Relaxed structures: Si0.125Ge0.875/Si0.5Ge0.5 on Si0.375Ge0.625(001)

Each layer is strained to the substrate's lattice, and an alloy is one quasirandom cell.

Bulk Si0.125Ge0.875, strained in its (001) plane (28 Ge and 4 Si atoms), relaxed in r2SCAN+rVV10:
32
Lattice="7.8743 0 0 0 7.8743 0 0 0 11.3203" pbc="T T T"
Si 0.026 0.005 0.736
Ge 3.91 0.027 0.708
Ge 0 3.933 0.714
Ge 3.937 3.91 0.684
Si 1.951 0.009 2.101
Ge 5.925 0.009 2.1
Ge 1.977 3.928 2.123
Ge 5.897 3.928 2.124
Ge 1.992 1.936 3.531
Ge 1.968 5.937 3.501
Ge 5.905 5.911 3.526
Ge 5.882 1.963 3.555
Ge 0.004 1.964 4.946
Si 3.932 1.96 4.94
Ge 0.005 5.91 4.947
Ge 3.932 5.914 4.94
Ge 3.937 0.028 6.344
Ge 3.933 3.909 6.337
Ge 0 0.005 6.375
Ge 0.004 3.932 6.369
Ge 1.978 0.01 7.783
Ge 5.897 0.01 7.783
Ge 1.974 3.928 7.789
Ge 5.9 3.928 7.788
Ge 1.993 1.965 9.228
Ge 5.883 1.961 9.234
Ge 1.969 5.91 9.196
Ge 5.906 5.914 9.203
Ge 0.005 1.938 10.642
Si 3.933 1.963 10.619
Ge 0.005 5.937 10.642
Ge 3.933 5.911 10.618

Bulk Si0.5Ge0.5, strained in its (001) plane (Si0.5Ge0.5), relaxed in r2SCAN+rVV10:
{"group": "P2", "cell": {"a": 7.874, "b": 11.011, "c": 7.874, "beta": 90.0}, "sites": [["Ge", "1a", 0, 0.4425, 0], ["Ge", "1a", 0, 0.9376, 0], ["Ge", "1c", 0.5, 0.4372, 0], ["Ge", "1c", 0.5, 0.9323, 0], ["Ge", "2e", 0.2462, 0.6899, 0.7481], ["Ge", "2e", 0.2462, 0.1851, 0.2521], ["Ge", "2e", 0.2477, 0.3098, 0.9961], ["Ge", "2e", 0.248, 0.3152, 0.5039], ["Ge", "2e", 0.496, 0.0604, 0.7461], ["Ge", "2e", 0.4961, 0.5644, 0.2539], ["Si", "1b", 0, 0.4423, 0.5], ["Si", "1b", 0, 0.9377, 0.5], ["Si", "1d", 0.5, 0.4375, 0.5], ["Si", "1d", 0.5, 0.9328, 0.5], ["Si", "2e", 0.0035, 0.5646, 0.2538], ["Si", "2e", 0.0036, 0.0606, 0.7462], ["Si", "2e", 0.2461, 0.6899, 0.2519], ["Si", "2e", 0.2461, 0.1852, 0.7478], ["Si", "2e", 0.2479, 0.8101, 0.0035], ["Si", "2e", 0.2482, 0.8149, 0.4964]]}

A superlattice of the two layers (63 Ge and 33 Si atoms), relaxed in r2SCAN:
96
Lattice="7.8743 0 0 0 7.8743 0 0 0 33.4973" pbc="T T T"
Si 0.028 0.007 0.723
Ge 3.909 0 0.672
Ge 0.001 3.929 0.71
Ge 3.936 3.937 0.657
Si 1.956 0.011 2.083
Ge 5.921 0 2.08
Ge 1.982 3.926 2.111
Ge 5.891 3.939 2.11
Ge 1.999 1.935 3.52
Ge 5.875 1.962 3.532
Ge 1.968 5.938 3.488
Ge 5.905 5.914 3.522
Ge 0.002 1.965 4.928
Si 3.935 1.96 4.934
Ge 0.007 5.911 4.941
Ge 3.929 5.916 4.934
Ge 3.937 0.029 6.342
Ge 3.933 3.91 6.335
Ge 0 0.009 6.368
Ge 0.005 3.93 6.363
Ge 1.977 0.012 7.782
Ge 5.898 0.011 7.782
Ge 1.974 3.928 7.79
Ge 5.902 3.929 7.79
Ge 1.993 1.964 9.232
Ge 5.883 1.96 9.238
Ge 1.969 5.912 9.201
Ge 5.907 5.917 9.207
Ge 0.006 1.936 10.65
Si 3.934 1.962 10.628
Ge 3.935 5.914 10.628
Ge 0.005 5.939 10.651
Ge 3.911 0.029 12.047
Ge 0 3.932 12.042
Ge 3.937 3.909 12.013
Si 0.026 0.006 12.071
Si 1.949 0.008 13.442
Ge 5.928 0.013 13.443
Ge 1.976 3.93 13.453
Ge 5.898 3.924 13.454
Ge 1.967 5.933 14.842
Ge 1.988 1.941 14.866
Ge 5.886 1.969 14.903
Ge 5.906 5.906 14.857
Ge 0.012 1.988 16.302
Si 3.925 1.98 16.279
Ge -0.001 5.886 16.289
Ge 3.936 5.893 16.277
Si 3.929 3.911 17.639
Ge 3.936 0.028 17.678
Si 0.006 3.938 17.688
Ge 0 7.872 17.717
Si 5.892 3.91 18.988
Si 1.982 3.955 19
Si 5.893 0.025 19.067
Si 1.981 7.855 19.069
Ge 1.993 1.986 20.394
Si 5.879 1.988 20.379
Si 2.001 5.887 20.376
Ge 5.873 5.884 20.381
Si 3.968 2.001 21.762
Ge 7.839 2.002 21.774
Ge 0.032 5.871 21.763
Si 3.908 5.873 21.762
Ge 3.938 0 23.11
Si 3.937 3.937 23.112
Si 0 3.939 23.17
Ge 7.873 7.872 23.172
Ge 1.984 3.906 24.516
Ge 5.89 3.969 24.516
Ge 1.987 0.03 24.579
Ge 5.887 7.842 24.579
Si 2 1.989 25.955
Ge 5.875 1.988 25.953
Ge 1.999 5.885 25.955
Si 5.873 5.885 25.954
Ge 0.031 2.003 27.33
Si 3.91 2.004 27.331
Si 3.966 5.869 27.33
Ge 7.841 5.871 27.329
Ge 0 -0.001 28.733
Si 3.94 3.938 28.701
Si 7.872 3.937 28.745
Ge 3.938 7.873 28.673
Si 1.978 3.969 30.048
Si 5.888 0.029 30.075
Si 5.897 3.908 30.061
Si 1.986 7.843 30.073
Ge 1.997 1.971 31.403
Si 5.878 1.964 31.424
Si 1.994 5.904 31.418
Ge 5.881 5.91 31.419
Ge 7.855 1.939 32.801
Si 3.955 1.967 32.787
Ge 0.031 5.934 32.815
Si 3.91 5.907 32.788
